Relaxed structures: R-3m PtCoO2(0001) on Pnma CaZrO3(010)

14 cells of PtCoO2(0001) on 3 of CaZrO3(010), with [1-210] along [001]; the film is strained by +4.5% and −4.0% in the plane and +0.2% along its normal. The learned potential PET-MAD placed the film on the substrate, for up to three pairs of terminations. DFT then relaxed up to 6 Å on each side of the interface, with the rest of the substrate held and the rest of the film rigid, and the same atoms of each slab alone.

The interface (30 Ca, 28 Co, 146 O, 28 Pt and 30 Zr atoms), relaxed in r2SCAN+rVV10:
262
Lattice="5.572 0 0 0 17.2966 0 0 0 43.2" pbc="T T F"
O 3.321 2.58 6.551
O 5.037 5.459 6.551
O 3.321 8.345 6.551
O 5.037 11.225 6.551
O 3.321 14.111 6.551
O 5.037 16.99 6.551
Ca 2.929 0.346 6.73
Ca 5.432 3.229 6.731
Ca 2.929 6.112 6.73
Ca 5.432 8.995 6.731
Ca 2.929 11.877 6.73
Ca 5.432 14.76 6.731
O 1.045 1.763 8.071
O 1.741 4.645 8.069
O 1.045 7.529 8.071
O 1.741 10.41 8.069
O 1.045 13.294 8.071
O 1.741 16.176 8.069
Zr 0.021 0.01 8.486
Zr 2.767 2.892 8.486
Zr 0.021 5.776 8.486
Zr 2.767 8.657 8.486
Zr 0.021 11.541 8.486
Zr 2.767 14.423 8.486
O 3.823 1.065 8.909
O 4.538 3.946 8.907
O 3.823 6.83 8.909
O 4.538 9.712 8.907
O 3.823 12.596 8.909
O 4.538 15.477 8.907
O 0.596 0.247 10.529
Ca 5.514 2.579 10.534
O 2.19 3.131 10.528
Ca 2.843 5.461 10.535
O 0.596 6.013 10.529
Ca 5.514 8.345 10.534
O 2.19 8.896 10.528
Ca 2.843 11.227 10.535
O 0.596 11.778 10.529
Ca 5.514 14.11 10.534
O 2.19 14.662 10.528
Ca 2.843 16.992 10.535
O 3.882 1.151 12.059
O 4.475 4.034 12.059
O 3.882 6.916 12.059
O 4.475 9.799 12.059
O 3.882 12.682 12.059
O 4.475 15.565 12.059
Zr 0 0 12.513
Zr 2.786 2.883 12.513
Zr 0 5.766 12.513
Zr 2.786 8.648 12.513
Zr 0 11.531 12.513
Zr 2.786 14.414 12.513
O 1.096 1.732 12.967
O 1.69 4.615 12.967
O 1.096 7.497 12.967
O 1.69 10.38 12.967
O 1.096 13.263 12.967
O 1.69 16.146 12.967
Ca 2.711 0.302 14.512
O 3.383 2.644 14.512
Ca 0.075 3.185 14.512
O 4.975 5.527 14.512
Ca 2.711 6.067 14.512
O 3.383 8.409 14.512
Ca 0.075 8.95 14.512
O 4.975 11.292 14.512
Ca 2.711 11.833 14.512
O 3.383 14.175 14.512
Ca 0.075 14.716 14.512
O 4.975 17.058 14.512
O 1.096 1.732 16.058
O 1.69 4.615 16.058
O 1.096 7.497 16.058
O 1.69 10.38 16.058
O 1.096 13.263 16.058
O 1.69 16.146 16.058
Zr 0 0 16.512
Zr 2.786 2.883 16.512
Zr 0 5.766 16.512
Zr 2.786 8.648 16.512
Zr 0 11.531 16.512
Zr 2.786 14.414 16.512
O 3.882 1.151 16.966
O 4.475 4.034 16.966
O 3.882 6.916 16.966
O 4.475 9.799 16.966
O 3.882 12.682 16.966
O 4.475 15.565 16.966
O 0.597 0.239 18.512
Ca 5.497 2.581 18.512
O 2.189 3.122 18.512
Ca 2.861 5.464 18.512
O 0.597 6.004 18.512
Ca 5.497 8.346 18.512
O 2.189 8.887 18.512
Ca 2.861 11.229 18.512
O 0.597 11.77 18.512
Ca 5.497 14.112 18.512
O 2.189 14.653 18.512
Ca 2.861 16.995 18.512
O 4.457 9.79 20
O 3.881 12.701 19.976
O 3.879 1.168 20.134
O 4.475 4.015 20.094
O 3.864 6.865 20.101
O 4.488 15.587 20.067
Zr 2.775 2.908 20.535
Zr 0.016 5.778 20.536
Zr 2.776 8.648 20.5
Zr 5.55 11.523 20.469
Zr 2.776 14.388 20.483
Zr 0.026 17.285 20.523
O 1.057 13.295 20.846
O 1.05 7.528 20.856
O 1.68 10.389 20.865
O 1.726 16.187 20.9
O 1.117 1.73 21.115
O 1.7 4.61 21.063
Ca 0.041 8.942 22.442
O 4.873 11.259 22.407
Ca 2.673 11.776 22.443
O 3.398 14.084 22.436
Ca 0.024 14.663 22.425
Ca 2.78 0.291 22.455
O 3.388 8.43 22.475
O 4.969 17.027 22.542
O 3.327 2.739 22.646
O 5.084 5.529 22.581
Ca 2.804 6.085 22.604
Ca 0.096 3.211 22.678
O 1.222 7.403 23.726
O 1.532 10.252 23.733
O 1.103 13.114 23.695
O 1.705 16.052 23.795
Zr 5.564 11.53 24.363
Zr 2.682 14.301 24.4
Zr 2.685 8.739 24.464
Zr 0.12 17.135 24.519
O 1.272 1.682 24.616
O 1.846 4.697 24.62
Zr 0.062 6 24.584
Zr 2.994 2.951 24.655
O 4.748 4.064 24.827
O 3.788 6.898 24.805
O 4.564 9.638 24.788
O 3.607 12.364 24.778
O 4.549 15.203 24.837
O 4.084 1.18 24.907
Pt 1.283 1.939 26.807
Pt 2.123 4.651 26.785
Pt 3.63 6.979 26.845
Pt 0.843 7.253 26.836
Pt 4.723 9.531 26.831
Pt 1.942 9.707 26.817
Pt 0.497 11.983 26.832
Pt 3.306 12.072 26.803
Pt 1.696 14.347 26.8
Pt 4.533 14.532 26.85
Pt 4.114 1.694 26.906
Pt 4.956 4.336 26.851
Pt 0.318 16.73 26.966
Pt 2.951 16.68 26.99
O 1.244 2.025 28.846
O 2.356 4.535 28.813
O 4.036 1.999 28.889
O 5.163 4.508 28.853
O 3.578 6.991 28.873
O 4.794 9.454 28.879
O 3.203 11.922 28.87
O 4.443 14.369 28.91
O 0.8 6.975 28.975
O 1.995 9.439 28.998
O 0.429 11.923 29.029
O 1.611 14.387 29.04
O 2.839 16.829 28.991
O 0.036 16.856 29.081
Co 1.03 3.676 29.83
Co 3.819 3.671 29.839
Co 2.657 1.2 29.879
Co 5.449 1.198 29.917
Co 2.215 6.143 29.87
Co 5.001 6.138 29.872
Co 0.64 8.603 29.909
Co 3.424 8.614 29.886
Co 1.846 11.078 29.918
Co 4.63 11.076 29.892
Co 0.267 13.534 29.949
Co 3.044 13.541 29.899
Co 4.256 16.006 29.945
Co 1.461 16.004 29.971
O 2.461 2.843 30.829
O 5.246 2.862 30.838
O 0.858 5.288 30.841
O 3.641 5.279 30.834
O 1.304 0.393 30.884
O 4.074 0.372 30.882
O 2.072 7.761 30.869
O 4.84 7.75 30.861
O 0.472 10.241 30.877
O 3.275 10.224 30.867
O 1.698 12.712 30.889
O 4.453 12.683 30.873
O 0.087 15.179 30.904
O 2.894 15.151 30.889
Pt 1.284 0.355 32.873
Pt 4.07 0.355 32.873
Pt 2.478 2.826 32.873
Pt 5.264 2.826 32.873
Pt 0.886 5.297 32.873
Pt 3.672 5.297 32.873
Pt 2.08 7.768 32.873
Pt 4.866 7.768 32.873
Pt 0.488 10.239 32.873
Pt 3.274 10.239 32.873
Pt 1.682 12.71 32.873
Pt 4.468 12.71 32.873
Pt 0.09 15.181 32.873
Pt 2.876 15.181 32.873
O 1.291 0.355 34.844
O 4.077 0.355 34.844
O 2.485 2.826 34.844
O 5.271 2.826 34.844
O 0.893 5.297 34.844
O 3.679 5.297 34.844
O 2.087 7.768 34.844
O 4.873 7.768 34.844
O 0.495 10.239 34.844
O 3.281 10.239 34.844
O 1.689 12.71 34.844
O 4.475 12.71 34.844
O 0.097 15.181 34.844
O 2.883 15.181 34.844
Co 1.119 1.989 35.845
Co 3.905 1.989 35.845
Co 2.313 4.46 35.845
Co 5.099 4.46 35.845
Co 0.721 6.931 35.845
Co 3.507 6.931 35.845
Co 1.915 9.402 35.845
Co 4.701 9.402 35.845
Co 0.323 11.873 35.845
Co 3.109 11.873 35.845
Co 1.517 14.344 35.845
Co 4.303 14.344 35.845
Co 2.711 16.815 35.845
Co 5.497 16.815 35.845
O 2.554 1.154 36.719
O 5.34 1.154 36.719
O 0.962 3.625 36.719
O 3.748 3.625 36.719
O 2.156 6.096 36.719
O 4.942 6.096 36.719
O 0.564 8.567 36.719
O 3.35 8.567 36.719
O 1.758 11.038 36.719
O 4.544 11.038 36.719
O 0.166 13.508 36.719
O 2.952 13.508 36.719
O 1.36 15.98 36.719
O 4.146 15.98 36.719

The strained slab of R-3m PtCoO2(0001) alone (28 Co, 56 O and 28 Pt atoms), relaxed in r2SCAN+rVV10:
112
Lattice="5.572 0 0 0 17.2966 0 0 0 23.04" pbc="T T F"
Pt 1.149 2.011 6.615
Pt 3.935 2.011 6.615
Pt 2.343 4.482 6.615
Pt 5.129 4.482 6.615
Pt 0.751 6.953 6.615
Pt 3.537 6.953 6.615
Pt 1.946 9.424 6.615
Pt 4.731 9.424 6.615
Pt 0.353 11.895 6.615
Pt 3.139 11.895 6.615
Pt 1.547 14.366 6.615
Pt 4.333 14.366 6.615
Pt 2.741 16.837 6.615
Pt 5.527 16.837 6.615
O 1.188 2.024 8.655
O 3.974 2.024 8.655
O 2.382 4.495 8.655
O 5.168 4.495 8.655
O 0.79 6.966 8.655
O 3.576 6.966 8.655
O 1.984 9.437 8.655
O 4.77 9.437 8.655
O 0.392 11.908 8.655
O 3.178 11.908 8.655
O 1.586 14.379 8.655
O 4.372 14.379 8.655
O 2.78 16.85 8.655
O 5.566 16.85 8.655
Co 2.611 1.186 9.621
Co 5.397 1.186 9.62
Co 1.02 3.657 9.62
Co 3.805 3.657 9.62
Co 2.213 6.128 9.62
Co 5 6.128 9.62
Co 0.621 8.599 9.62
Co 3.408 8.599 9.62
Co 1.815 11.07 9.621
Co 4.601 11.07 9.62
Co 0.223 13.541 9.62
Co 3.01 13.541 9.62
Co 1.417 16.012 9.62
Co 4.204 16.012 9.62
O 1.249 0.348 10.592
O 4.035 0.348 10.592
O 2.443 2.819 10.592
O 5.229 2.819 10.592
O 0.851 5.29 10.592
O 3.637 5.29 10.592
O 2.045 7.761 10.592
O 4.831 7.761 10.592
O 0.453 10.232 10.592
O 3.239 10.232 10.592
O 1.647 12.703 10.592
O 4.433 12.703 10.592
O 0.055 15.174 10.592
O 2.841 15.174 10.592
Pt 1.256 0.348 12.597
Pt 4.042 0.348 12.597
Pt 2.45 2.819 12.597
Pt 5.236 2.819 12.597
Pt 0.858 5.29 12.597
Pt 3.644 5.29 12.597
Pt 2.052 7.761 12.597
Pt 4.838 7.761 12.597
Pt 0.46 10.232 12.597
Pt 3.246 10.232 12.597
Pt 1.654 12.703 12.597
Pt 4.44 12.703 12.597
Pt 0.062 15.174 12.597
Pt 2.848 15.174 12.597
O 1.263 0.348 14.569
O 4.049 0.348 14.569
O 2.457 2.819 14.569
O 5.243 2.819 14.569
O 0.865 5.29 14.569
O 3.651 5.29 14.569
O 2.059 7.761 14.569
O 4.845 7.761 14.569
O 0.467 10.232 14.569
O 3.253 10.232 14.569
O 1.661 12.703 14.569
O 4.447 12.703 14.569
O 0.069 15.174 14.569
O 2.855 15.174 14.569
Co 1.091 1.982 15.57
Co 3.877 1.982 15.57
Co 2.285 4.453 15.57
Co 5.071 4.453 15.57
Co 0.693 6.924 15.57
Co 3.479 6.924 15.57
Co 1.887 9.395 15.57
Co 4.673 9.395 15.57
Co 0.295 11.866 15.57
Co 3.081 11.866 15.57
Co 1.489 14.336 15.57
Co 4.275 14.336 15.57
Co 2.683 16.808 15.57
Co 5.469 16.808 15.57
O 2.525 1.147 16.444
O 5.311 1.147 16.444
O 0.933 3.618 16.444
O 3.719 3.618 16.444
O 2.127 6.089 16.444
O 4.913 6.089 16.444
O 0.535 8.559 16.444
O 3.321 8.559 16.444
O 1.729 11.03 16.444
O 4.515 11.03 16.444
O 0.137 13.501 16.444
O 2.923 13.501 16.444
O 1.331 15.972 16.444
O 4.117 15.972 16.444

The interface (30 Ca, 28 Co, 146 O, 28 Pt and 30 Zr atoms), relaxed in r2SCAN+rVV10:
262
Lattice="5.572 0 0 0 17.2966 0 0 0 44.8" pbc="T T F"
O 3.847 1.101 7.241
O 4.512 3.982 7.239
O 3.847 6.866 7.241
O 4.512 9.748 7.239
O 3.847 12.632 7.241
O 4.512 15.514 7.239
Zr 5.446 0.007 7.664
Zr 2.91 2.891 7.664
Zr 5.446 5.772 7.664
Zr 2.91 8.656 7.664
Zr 5.446 11.538 7.664
Zr 2.91 14.422 7.664
O 1.19 1.575 8.02
O 1.596 4.459 8.02
O 1.19 7.341 8.02
O 1.596 10.224 8.02
O 1.19 13.107 8.02
O 1.596 15.99 8.02
Ca 2.647 0.253 9.459
Ca 0.138 3.136 9.46
Ca 2.647 6.018 9.459
Ca 0.138 8.901 9.46
Ca 2.647 11.784 9.459
Ca 0.138 14.667 9.46
O 3.409 2.646 9.576
O 4.949 5.529 9.576
O 3.409 8.411 9.576
O 4.949 11.294 9.576
O 3.409 14.177 9.576
O 4.949 17.06 9.576
O 1.104 1.714 11.1
O 1.682 4.597 11.1
O 1.104 7.48 11.1
O 1.682 10.362 11.1
O 1.104 13.245 11.1
O 1.682 16.128 11.1
Zr 2.782 2.864 11.583
Zr 0.004 5.747 11.585
Zr 2.782 8.63 11.583
Zr 0.004 11.513 11.585
Zr 2.782 14.395 11.583
Zr 0.004 17.278 11.585
O 3.882 1.151 12.028
O 4.475 4.034 12.028
O 3.882 6.916 12.028
O 4.475 9.799 12.028
O 3.882 12.682 12.028
O 4.475 15.565 12.028
O 0.597 0.239 13.573
Ca 5.497 2.581 13.573
O 2.189 3.122 13.573
Ca 2.861 5.464 13.573
O 0.597 6.004 13.573
Ca 5.497 8.346 13.573
O 2.189 8.887 13.573
Ca 2.861 11.229 13.573
O 0.597 11.77 13.573
Ca 5.497 14.112 13.573
O 2.189 14.653 13.573
Ca 2.861 16.995 13.573
O 3.882 1.151 15.119
O 4.475 4.034 15.119
O 3.882 6.916 15.119
O 4.475 9.799 15.119
O 3.882 12.682 15.119
O 4.475 15.565 15.119
Zr 0 0 15.573
Zr 2.786 2.883 15.573
Zr 0 5.766 15.573
Zr 2.786 8.648 15.573
Zr 0 11.531 15.573
Zr 2.786 14.414 15.573
O 1.096 1.732 16.027
O 1.69 4.615 16.027
O 1.096 7.497 16.027
O 1.69 10.38 16.027
O 1.096 13.263 16.027
O 1.69 16.146 16.027
Ca 2.711 0.302 17.573
O 3.383 2.644 17.573
Ca 0.075 3.185 17.573
O 4.975 5.527 17.573
Ca 2.711 6.067 17.573
O 3.383 8.409 17.573
Ca 0.075 8.95 17.573
O 4.975 11.292 17.573
Ca 2.711 11.833 17.573
O 3.383 14.175 17.573
Ca 0.075 14.716 17.573
O 4.975 17.058 17.573
O 1.096 1.732 19.118
O 1.69 4.615 19.118
O 1.096 7.497 19.118
O 1.69 10.38 19.118
O 1.096 13.263 19.118
O 1.69 16.146 19.118
Zr 0 0 19.572
Zr 2.786 2.883 19.572
Zr 0 5.766 19.572
Zr 2.786 8.648 19.572
Zr 0 11.531 19.572
Zr 2.786 14.414 19.572
O 3.882 1.151 20.026
O 4.475 4.034 20.026
O 3.882 6.916 20.026
O 4.475 9.799 20.026
O 3.882 12.682 20.026
O 4.475 15.565 20.026
O 0.598 0.261 21.545
Ca 5.515 2.58 21.537
Ca 2.814 5.46 21.532
Ca 5.548 14.109 21.527
O 2.219 14.675 21.547
Ca 2.838 17.008 21.525
O 2.19 3.116 21.552
O 0.558 6.021 21.582
Ca 5.486 8.359 21.62
O 2.212 8.881 21.611
Ca 2.861 11.232 21.575
O 0.59 11.726 21.579
O 3.868 1.121 23.097
O 4.46 4.007 23.064
O 3.808 6.874 23.102
O 3.911 12.69 23.118
O 4.566 15.54 23.078
O 4.438 9.806 23.353
Zr 0.017 0.024 23.556
Zr 2.791 2.886 23.555
Zr 5.493 5.753 23.587
Zr 0.04 11.582 23.609
Zr 2.847 14.487 23.554
Zr 2.731 8.601 23.652
O 1.111 1.727 23.924
O 1.616 4.566 23.92
O 1.218 13.261 23.855
O 1.72 16.175 23.872
O 1.004 7.482 24.006
O 1.642 10.331 24.058
Ca 0.032 14.67 25.228
Ca 2.845 0.318 25.253
Ca 0.018 3.176 25.333
Ca 2.865 11.893 25.253
Ca 2.68 5.947 25.353
Ca 5.479 8.948 25.445
O 3.383 2.582 25.536
O 5.059 17.072 25.541
O 4.864 5.35 25.55
O 3.304 8.122 25.615
O 5.148 11.869 25.602
O 3.391 14.416 25.554
Pt 3.459 2.489 27.618
Pt 4.651 5.064 27.629
Pt 5.26 12.271 27.641
Pt 3.665 14.692 27.626
Pt 4.993 17.177 27.613
Pt 0.797 2.184 27.715
Pt 1.791 4.721 27.662
Pt 0.521 7.263 27.729
Pt 3.169 7.633 27.67
Pt 1.208 9.951 27.717
Pt 0.974 14.775 27.732
Pt 2.136 17.108 27.745
Pt 3.864 10.109 27.79
Pt 2.309 12.412 27.772
O 3.435 2.48 29.68
O 4.619 4.96 29.68
O 3.049 7.434 29.704
O 5.387 12.375 29.715
O 3.798 14.828 29.693
O 5.009 17.291 29.682
O 2.224 0.027 29.849
O 0.641 2.496 29.824
O 1.829 4.966 29.815
O 0.246 7.444 29.817
O 4.22 9.907 29.841
O 1.413 9.892 29.86
O 2.627 12.353 29.878
O 1.021 14.832 29.855
Co 4.846 1.649 30.706
Co 2.069 1.657 30.747
Co 0.472 4.119 30.737
Co 3.258 4.125 30.704
Co 1.673 6.588 30.739
Co 4.454 6.585 30.71
Co 5.229 14.002 30.73
Co 3.647 16.478 30.719
Co 0.072 9.056 30.783
Co 2.854 9.054 30.758
Co 1.254 11.526 30.769
Co 4.046 11.537 30.771
Co 2.455 14.005 30.764
Co 0.853 16.473 30.752
O 0.687 0.826 31.707
O 3.5 0.804 31.703
O 1.904 3.302 31.709
O 4.671 3.268 31.694
O 3.1 5.742 31.698
O 0.296 5.76 31.703
O 1.503 8.213 31.726
O 4.271 8.193 31.715
O 2.684 10.689 31.734
O 5.466 10.695 31.733
O 1.076 13.177 31.72
O 3.881 13.169 31.721
O 5.057 15.624 31.703
O 2.291 15.655 31.718
Pt 0.704 0.811 33.717
Pt 3.49 0.811 33.717
Pt 1.898 3.282 33.717
Pt 4.684 3.282 33.717
Pt 0.306 5.753 33.717
Pt 3.092 5.753 33.717
Pt 1.5 8.224 33.717
Pt 4.286 8.224 33.717
Pt 2.694 10.695 33.717
Pt 5.48 10.695 33.717
Pt 1.102 13.166 33.717
Pt 3.888 13.166 33.717
Pt 2.296 15.637 33.717
Pt 5.082 15.637 33.717
O 0.711 0.811 35.689
O 3.497 0.811 35.689
O 1.905 3.282 35.689
O 4.691 3.282 35.689
O 0.313 5.753 35.689
O 3.099 5.753 35.689
O 1.507 8.224 35.689
O 4.293 8.224 35.689
O 2.701 10.695 35.689
O 5.487 10.695 35.689
O 1.109 13.166 35.689
O 3.895 13.166 35.689
O 2.303 15.637 35.689
O 5.089 15.637 35.689
Co 0.539 2.445 36.69
Co 3.325 2.445 36.69
Co 1.733 4.916 36.69
Co 4.519 4.916 36.69
Co 0.141 7.386 36.69
Co 2.927 7.386 36.69
Co 1.335 9.857 36.69
Co 4.121 9.857 36.69
Co 2.529 12.328 36.69
Co 5.315 12.328 36.69
Co 0.937 14.799 36.69
Co 3.723 14.799 36.69
Co 2.131 17.27 36.69
Co 4.917 17.27 36.69
O 1.973 1.609 37.564
O 4.759 1.609 37.564
O 0.381 4.08 37.564
O 3.167 4.08 37.564
O 1.575 6.551 37.564
O 4.361 6.551 37.564
O 2.769 9.022 37.564
O 5.555 9.022 37.564
O 1.177 11.493 37.564
O 3.963 11.493 37.564
O 2.371 13.964 37.564
O 5.157 13.964 37.564
O 0.779 16.435 37.564
O 3.565 16.435 37.564

The interface (30 Ca, 28 Co, 146 O, 28 Pt and 30 Zr atoms), relaxed in r2SCAN+rVV10:
262
Lattice="5.572 0 0 0 17.2966 0 0 0 44.8" pbc="T T F"
O 3.847 1.101 7.127
O 4.512 3.982 7.125
O 3.847 6.866 7.127
O 4.512 9.748 7.125
O 3.847 12.632 7.127
O 4.512 15.514 7.125
Zr 2.91 2.891 7.55
Zr 2.91 8.656 7.55
Zr 2.91 14.422 7.55
Zr 5.446 0.007 7.55
Zr 5.446 5.772 7.55
Zr 5.446 11.538 7.55
O 1.19 1.575 7.906
O 1.596 4.459 7.906
O 1.19 7.341 7.906
O 1.596 10.224 7.906
O 1.19 13.107 7.906
O 1.596 15.99 7.906
Ca 2.647 0.253 9.345
Ca 0.138 3.136 9.346
Ca 2.647 6.018 9.345
Ca 0.138 8.901 9.346
Ca 2.647 11.784 9.345
Ca 0.138 14.667 9.346
O 3.409 2.646 9.462
O 4.949 5.529 9.462
O 3.409 8.411 9.462
O 4.949 11.294 9.462
O 3.409 14.177 9.462
O 4.949 17.06 9.462
O 1.104 1.714 10.985
O 1.682 4.597 10.985
O 1.104 7.48 10.985
O 1.682 10.362 10.985
O 1.104 13.245 10.985
O 1.682 16.128 10.985
Zr 2.782 2.864 11.469
Zr 0.004 5.747 11.47
Zr 2.782 8.63 11.469
Zr 0.004 11.513 11.47
Zr 2.782 14.395 11.469
Zr 0.004 17.278 11.47
O 3.882 1.151 11.913
O 4.475 4.034 11.913
O 3.882 6.916 11.913
O 4.475 9.799 11.913
O 3.882 12.682 11.913
O 4.475 15.565 11.913
O 0.597 0.239 13.459
Ca 5.497 2.581 13.459
O 2.189 3.122 13.459
Ca 2.861 5.464 13.459
O 0.597 6.004 13.459
Ca 5.497 8.346 13.459
O 2.189 8.887 13.459
Ca 2.861 11.229 13.459
O 0.597 11.77 13.459
Ca 5.497 14.112 13.459
O 2.189 14.653 13.459
Ca 2.861 16.995 13.459
O 3.882 1.151 15.005
O 4.475 4.034 15.005
O 3.882 6.916 15.005
O 4.475 9.799 15.005
O 3.882 12.682 15.005
O 4.475 15.565 15.005
Zr 0 0 15.459
Zr 2.786 2.883 15.459
Zr 0 5.766 15.459
Zr 2.786 8.648 15.459
Zr 0 11.531 15.459
Zr 2.786 14.414 15.459
O 1.096 1.732 15.913
O 1.69 4.615 15.913
O 1.096 7.497 15.913
O 1.69 10.38 15.913
O 1.096 13.263 15.913
O 1.69 16.146 15.913
Ca 2.711 0.302 17.458
O 3.383 2.644 17.458
Ca 0.075 3.185 17.458
O 4.975 5.527 17.458
Ca 2.711 6.067 17.458
O 3.383 8.409 17.458
Ca 0.075 8.95 17.458
O 4.975 11.292 17.458
Ca 2.711 11.833 17.458
O 3.383 14.175 17.458
Ca 0.075 14.716 17.458
O 4.975 17.058 17.458
O 1.096 1.732 19.004
O 1.69 4.615 19.004
O 1.096 7.497 19.004
O 1.69 10.38 19.004
O 1.096 13.263 19.004
O 1.69 16.146 19.004
Zr 0 0 19.458
Zr 2.786 2.883 19.458
Zr 0 5.766 19.458
Zr 2.786 8.648 19.458
Zr 0 11.531 19.458
Zr 2.786 14.414 19.458
O 3.882 1.151 19.912
O 4.475 4.034 19.912
O 3.882 6.916 19.912
O 4.475 9.799 19.912
O 3.882 12.682 19.912
O 4.475 15.565 19.912
Ca 5.467 2.597 21.44
O 0.627 6.002 21.436
O 2.154 8.913 21.433
O 0.625 0.25 21.462
O 2.151 3.131 21.451
Ca 2.881 5.461 21.453
Ca 5.474 8.332 21.477
Ca 2.879 11.229 21.485
O 0.61 11.783 21.453
Ca 5.463 14.112 21.484
O 2.164 14.672 21.465
Ca 2.888 17.006 21.457
O 3.923 1.23 22.894
O 4.44 4.091 22.915
O 3.892 6.968 22.917
O 4.436 9.844 22.929
O 3.919 12.754 22.951
O 4.439 15.618 22.977
Zr 0.009 0.076 23.495
Zr 2.778 2.919 23.491
Zr 0.014 5.774 23.471
Zr 2.725 8.648 23.464
Zr 0.036 11.528 23.485
Zr 2.735 14.442 23.493
O 0.982 7.588 23.859
O 1.759 10.453 23.944
O 1.725 4.662 24.015
O 1.041 13.3 23.979
O 1.085 1.762 24.081
O 1.676 16.164 24.075
O 3.511 2.547 25.313
O 4.924 5.477 25.328
O 3.346 8.237 25.33
O 4.852 11.02 25.287
O 3.474 13.95 25.328
O 4.766 16.921 25.277
Ca 5.538 14.803 25.413
Ca 5.465 8.842 25.503
Ca 2.722 0.422 25.64
Ca 0.003 3.294 25.608
Ca 2.822 6.046 25.645
Ca 2.804 11.8 25.6
O 2.202 2.137 27.732
O 5.008 2.161 27.733
O 0.626 4.598 27.715
O 3.389 4.639 27.729
O 1.816 7.08 27.706
O 4.594 7.1 27.745
O 0.226 9.552 27.727
O 1.436 12.031 27.703
O 4.18 12.041 27.749
O 5.398 14.511 27.727
O 1.037 16.978 27.707
O 3.004 9.574 27.762
O 2.606 14.51 27.774
O 3.781 16.997 27.754
Co 0.851 1.313 28.667
Co 3.643 1.329 28.674
Co 2.049 3.782 28.662
Co 4.83 3.793 28.671
Co 0.454 6.252 28.652
Co 3.246 6.263 28.681
Co 1.654 8.723 28.66
Co 4.431 8.73 28.672
Co 0.062 11.202 28.651
Co 2.848 11.198 28.684
Co 1.252 13.665 28.66
Co 4.035 13.677 28.666
Co 2.446 16.142 28.672
Co 5.237 16.155 28.659
O 1.873 5.415 29.649
O 0.288 7.881 29.649
O 5.46 12.829 29.648
O 2.275 0.48 29.656
O 5.06 0.48 29.656
O 0.678 2.948 29.653
O 3.469 2.957 29.656
O 4.665 5.422 29.653
O 3.065 7.893 29.657
O 1.471 10.356 29.651
O 4.279 10.366 29.656
O 2.669 12.837 29.656
O 1.071 15.303 29.65
O 3.88 15.312 29.655
Pt 2.288 0.488 31.635
Pt 5.074 0.485 31.635
Pt 0.694 2.955 31.633
Pt 3.481 2.961 31.635
Pt 1.889 5.425 31.632
Pt 4.677 5.429 31.633
Pt 0.299 7.892 31.632
Pt 3.082 7.902 31.635
Pt 1.489 10.366 31.633
Pt 4.282 10.372 31.634
Pt 2.684 12.846 31.635
Pt 5.472 12.837 31.632
Pt 1.091 15.311 31.633
Pt 3.883 15.315 31.634
O 2.298 0.49 33.641
O 5.084 0.49 33.641
O 0.706 2.961 33.641
O 3.492 2.961 33.641
O 1.9 5.432 33.641
O 4.686 5.432 33.641
O 0.308 7.903 33.641
O 3.094 7.903 33.641
O 1.502 10.374 33.641
O 4.288 10.374 33.641
O 2.696 12.845 33.641
O 5.482 12.845 33.641
O 1.104 15.316 33.641
O 3.89 15.316 33.641
Co 2.126 2.122 34.603
Co 4.912 2.122 34.603
Co 0.534 4.593 34.603
Co 3.32 4.593 34.603
Co 1.728 7.064 34.603
Co 4.514 7.064 34.603
Co 0.136 9.534 34.603
Co 2.922 9.534 34.603
Co 1.33 12.005 34.603
Co 4.116 12.005 34.603
Co 2.524 14.476 34.603
Co 5.31 14.476 34.603
Co 0.932 16.947 34.603
Co 3.718 16.947 34.603
O 0.764 1.283 35.542
O 3.55 1.283 35.542
O 1.958 3.754 35.542
O 4.744 3.754 35.542
O 0.366 6.225 35.542
O 3.152 6.225 35.542
O 1.56 8.696 35.542
O 4.346 8.696 35.542
O 2.754 11.167 35.542
O 5.54 11.167 35.542
O 1.162 13.638 35.542
O 3.948 13.638 35.542
O 2.356 16.109 35.542
O 5.142 16.109 35.542
Pt 0.781 1.306 37.636
Pt 3.567 1.306 37.636
Pt 1.976 3.777 37.636
Pt 4.761 3.777 37.636
Pt 0.383 6.248 37.636
Pt 3.17 6.248 37.636
Pt 1.577 8.719 37.636
Pt 4.364 8.719 37.636
Pt 2.772 11.19 37.636
Pt 5.557 11.19 37.636
Pt 1.179 13.661 37.636
Pt 3.966 13.661 37.636
Pt 2.373 16.132 37.636
Pt 5.159 16.132 37.636
